Relaxed structures: P63/mmc Hf(0001) on Fm-3m CaS(100)

9 cells of Hf(0001) on 5 of CaS(100), with [1-100] along [001]; the film is strained by +3.1% and −0.8% in the plane and −0.5% along its normal. The learned potential PET-MAD placed the film on the substrate, for up to three pairs of terminations. DFT then relaxed up to 6 Å on each side of the interface, with the rest of the substrate held and the rest of the film rigid, and the same atoms of each slab alone.

The interface (Ca35Hf45S35), relaxed in r2SCAN+rVV10:
115
Lattice="4.0193 4.0193 0 -12.0579 8.0386 0 0 0 43.2" pbc="T T F"
S -2.006 2.008 6.635
S -6.026 6.027 6.635
S -2.006 6.027 6.635
S -10.045 10.046 6.635
S -6.026 10.046 6.635
Ca -4.016 4.017 6.717
Ca 0.003 4.017 6.717
Ca -12.054 8.036 6.717
Ca -8.035 8.036 6.717
Ca -4.016 8.036 6.717
S 0 -0.001 9.51
Ca -2.007 2.009 9.475
S -4.019 4.019 9.51
S 0 4.019 9.51
Ca -6.027 6.028 9.475
Ca -2.007 6.028 9.475
S -8.038 8.038 9.51
S -4.019 8.038 9.51
Ca -10.046 10.047 9.475
Ca -6.027 10.048 9.475
Ca 0 0 12.332
S -2.01 2.01 12.332
S 2.01 2.01 12.332
Ca -4.019 4.019 12.332
Ca 0 4.019 12.332
S -6.029 6.029 12.332
S -2.01 6.029 12.332
Ca -8.039 8.039 12.332
Ca -4.019 8.039 12.332
S -6.029 10.048 12.332
S 0 0 15.175
Ca -2.01 2.01 15.175
Ca 2.01 2.01 15.175
S -4.019 4.019 15.175
S 0 4.019 15.175
Ca -6.029 6.029 15.175
Ca -2.01 6.029 15.175
S -8.039 8.039 15.175
S -4.019 8.039 15.175
Ca -6.029 10.048 15.175
Ca 0 0 18.017
S -2.01 2.01 18.017
S 2.01 2.01 18.017
Ca -4.019 4.019 18.017
Ca 0 4.019 18.017
S -6.029 6.029 18.017
S -2.01 6.029 18.017
Ca -8.039 8.039 18.017
Ca -4.019 8.039 18.017
S -6.029 10.048 18.017
S -4.029 4.042 20.81
Ca -2.003 6.035 20.847
S -8.015 8.029 20.81
Ca -6.022 10.055 20.848
S 0.001 0.01 20.855
Ca -2.003 2.014 20.864
Ca 2.015 2.016 20.865
S 0.011 4.02 20.853
Ca -6.026 6.031 20.875
S -4.017 8.041 20.916
Ca -4.016 4.049 23.543
Ca -8.007 8.042 23.542
Ca -0.011 0.03 23.68
S -2.043 2.065 23.725
Ca 0.03 4.009 23.673
S -1.972 6.029 23.651
S -9.993 10.014 23.73
S -6.026 10.084 23.652
Ca -4.023 8.032 23.804
S -6.031 6.026 24.082
Hf -2.56 2.641 26.332
Hf -1.83 5.79 26.271
Hf -9.404 9.494 26.334
Hf -6.266 10.216 26.27
Hf -4.868 4.904 26.636
Hf -7.145 7.186 26.635
Hf -0.462 0.398 26.9
Hf 0.41 3.549 26.894
Hf -4.078 7.971 26.967
Hf -3.012 4.521 28.979
Hf 0.049 5.497 29.026
Hf -10.57 8.079 29.028
Hf -7.528 9.039 28.98
Hf -0.967 2.241 29.113
Hf 2.243 3.042 29.114
Hf -8.49 5.905 29.061
Hf -5.439 6.609 29.096
Hf -2.125 7.578 29.061
Hf -0.461 0.424 31.545
Hf -2.694 2.657 31.545
Hf 0.432 3.55 31.545
Hf -4.927 4.89 31.545
Hf -1.801 5.783 31.545
Hf -7.16 7.122 31.545
Hf -4.034 8.016 31.545
Hf -9.393 9.355 31.545
Hf -6.267 10.249 31.545
Hf -0.86 2.259 34.096
Hf 2.266 3.152 34.096
Hf -3.093 4.491 34.096
Hf 0.033 5.385 34.096
Hf -8.452 5.831 34.096
Hf -5.326 6.724 34.096
Hf -2.2 7.617 34.096
Hf -10.685 8.064 34.096
Hf -7.559 8.957 34.096
Hf -0.443 0.441 36.496
Hf -2.676 2.673 36.496
Hf 0.45 3.567 36.496
Hf -4.909 4.906 36.496
Hf -1.783 5.8 36.496
Hf -7.142 7.139 36.496
Hf -4.016 8.032 36.496
Hf -9.375 9.372 36.496
Hf -6.249 10.265 36.496

The strained slab of P63/mmc Hf(0001) alone (Hf45), relaxed in r2SCAN+rVV10:
45
Lattice="4.0193 4.0193 0 -12.0579 8.0386 0 0 0 23.04" pbc="T T F"
Hf -0.415 0.468 6.636
Hf -2.647 2.701 6.636
Hf 0.477 3.593 6.636
Hf -4.88 4.934 6.637
Hf -1.755 5.826 6.636
Hf -7.113 7.168 6.636
Hf -3.989 8.059 6.636
Hf -9.346 9.399 6.636
Hf -6.221 10.292 6.635
Hf -0.823 2.289 8.983
Hf 2.303 3.182 8.983
Hf -3.056 4.522 8.983
Hf 0.07 5.416 8.983
Hf -8.415 5.862 8.982
Hf -5.289 6.755 8.984
Hf -2.163 7.648 8.982
Hf -10.648 8.094 8.983
Hf -7.522 8.988 8.983
Hf -0.431 0.45 11.52
Hf -2.664 2.683 11.52
Hf 0.462 3.576 11.52
Hf -4.897 4.916 11.52
Hf -1.771 5.81 11.52
Hf -7.13 7.149 11.52
Hf -4.004 8.042 11.52
Hf -9.363 9.382 11.52
Hf -6.237 10.275 11.52
Hf -0.83 2.285 14.072
Hf 2.296 3.178 14.072
Hf -3.063 4.518 14.072
Hf 0.064 5.411 14.072
Hf -8.422 5.858 14.072
Hf -5.295 6.751 14.072
Hf -2.169 7.644 14.072
Hf -10.655 8.091 14.072
Hf -7.528 8.984 14.072
Hf -0.413 0.467 16.471
Hf -2.646 2.7 16.471
Hf 0.48 3.593 16.471
Hf -4.879 4.933 16.471
Hf -1.753 5.826 16.471
Hf -7.112 7.166 16.471
Hf -3.986 8.059 16.471
Hf -9.345 9.399 16.471
Hf -6.219 10.292 16.471
